Relaxed surfaces of PdIr2 (P-3m1)

Miller indices refer to the conventional cell with roughly a = 2.7 Å, c = 13.3 Å. A slab's termination, or an adsorbate's site, needn't be the most stable one. Unless it was free, the lattice is the bulk crystal's, which may come from another functional.

A (0001) slab with F added as an adsorbate (FIr28Pd14), relaxed in RPBE with the first 21 atoms held:
43
Lattice="-1.381 7.176 0 -6.9051 2.392 0 0 0 25.5432" pbc="T T F"
Pd -2.762 1.595 5.916
Pd -6.905 3.987 5.916
Pd -4.143 3.987 5.916
Pd -1.381 3.987 5.916
Pd -5.524 6.379 5.916
Pd -2.762 6.379 5.916
Pd -6.905 8.771 5.916
Ir 0 0 8.216
Ir -4.143 2.392 8.216
Ir -1.381 2.392 8.216
Ir -5.524 4.784 8.216
Ir -2.762 4.784 8.216
Ir -6.905 7.176 8.216
Ir -4.143 7.176 8.216
Ir -1.381 0.797 10.392
Ir -5.524 3.189 10.392
Ir -2.762 3.189 10.392
Ir -6.905 5.581 10.392
Ir -4.143 5.581 10.392
Ir -1.381 5.581 10.392
Ir -5.524 7.973 10.392
Ir -2.762 1.595 12.646
Ir -6.903 3.98 12.648
Ir -4.139 3.992 12.648
Ir -5.531 6.38 12.648
Ir -1.382 3.991 12.65
Ir -2.758 6.377 12.65
Ir -6.909 8.768 12.65
Ir -4.146 2.393 14.812
Ir -1.378 2.394 14.812
Ir -5.524 4.784 14.823
Ir -4.143 7.173 14.812
Ir -0.021 0.011 14.851
Ir -2.761 4.76 14.851
Ir -6.885 7.188 14.851
Pd -1.356 0.785 17.117
Pd -5.516 3.192 17.112
Pd -2.764 3.217 17.117
Pd -6.907 5.573 17.112
Pd -4.149 5.588 17.112
Pd -1.381 5.581 17.129
Pd -5.547 7.958 17.117
F -2.762 1.595 18.79

A (0001) slab with F added as an adsorbate (FIr28Pd14), relaxed in RPBE with the first 21 atoms held:
43
Lattice="-1.381 7.176 0 -6.9051 2.392 0 0 0 25.5432" pbc="T T F"
Pd -2.762 1.595 5.916
Pd -6.905 3.987 5.916
Pd -4.143 3.987 5.916
Pd -1.381 3.987 5.916
Pd -5.524 6.379 5.916
Pd -2.762 6.379 5.916
Pd -6.905 8.771 5.916
Ir 0 0 8.216
Ir -4.143 2.392 8.216
Ir -1.381 2.392 8.216
Ir -5.524 4.784 8.216
Ir -2.762 4.784 8.216
Ir -6.905 7.176 8.216
Ir -4.143 7.176 8.216
Ir -1.381 0.797 10.392
Ir -5.524 3.189 10.392
Ir -2.762 3.189 10.392
Ir -6.905 5.581 10.392
Ir -4.143 5.581 10.392
Ir -1.381 5.581 10.392
Ir -5.524 7.973 10.392
Ir -2.761 1.594 12.65
Ir -6.905 3.991 12.649
Ir -4.144 3.986 12.65
Ir -1.381 3.988 12.65
Ir -5.524 6.379 12.649
Ir -2.766 6.377 12.649
Ir -6.902 8.768 12.649
Ir 0 0 14.807
Ir -4.149 2.401 14.833
Ir -1.386 2.382 14.833
Ir -5.52 4.778 14.832
Ir -2.751 4.784 14.833
Ir -6.913 7.175 14.832
Ir -4.14 7.183 14.832
Pd -1.381 0.797 17.126
Pd -5.525 3.189 17.126
Pd -2.762 3.189 17.119
Pd -6.905 5.59 17.113
Pd -4.15 5.577 17.113
Pd -1.381 5.582 17.126
Pd -5.517 7.969 17.113
F 0 0 18.867

A (0001) slab with F added as an adsorbate (FIr28Pd14), relaxed in RPBE with the first 21 atoms held:
43
Lattice="-1.381 7.176 0 -6.9051 2.392 0 0 0 25.5432" pbc="T T F"
Pd -2.762 1.595 5.916
Pd -6.905 3.987 5.916
Pd -4.143 3.987 5.916
Pd -1.381 3.987 5.916
Pd -5.524 6.379 5.916
Pd -2.762 6.379 5.916
Pd -6.905 8.771 5.916
Ir 0 0 8.216
Ir -4.143 2.392 8.216
Ir -1.381 2.392 8.216
Ir -5.524 4.784 8.216
Ir -2.762 4.784 8.216
Ir -6.905 7.176 8.216
Ir -4.143 7.176 8.216
Ir -1.381 0.797 10.392
Ir -5.524 3.189 10.392
Ir -2.762 3.189 10.392
Ir -6.905 5.581 10.392
Ir -4.143 5.581 10.392
Ir -1.381 5.581 10.392
Ir -5.524 7.973 10.392
Ir -2.762 1.592 12.645
Ir -1.381 3.987 12.647
Ir -5.522 6.38 12.645
Ir -2.765 6.38 12.645
Ir -6.905 3.987 12.653
Ir -4.143 3.987 12.653
Ir -6.905 8.771 12.653
Ir -6.896 2.395 14.835
Ir -4.15 2.398 14.835
Ir -1.386 2.394 14.825
Ir -5.526 4.775 14.835
Ir -2.758 4.787 14.825
Ir -6.904 7.171 14.825
Ir -4.143 7.176 14.826
Pd -1.385 0.792 17.119
Pd -5.524 3.189 17.138
Pd -2.754 3.188 17.12
Pd -6.908 5.589 17.12
Pd -4.145 5.588 17.119
Pd -1.386 5.575 17.12
Pd -5.517 7.972 17.119
F -5.524 3.189 19.143
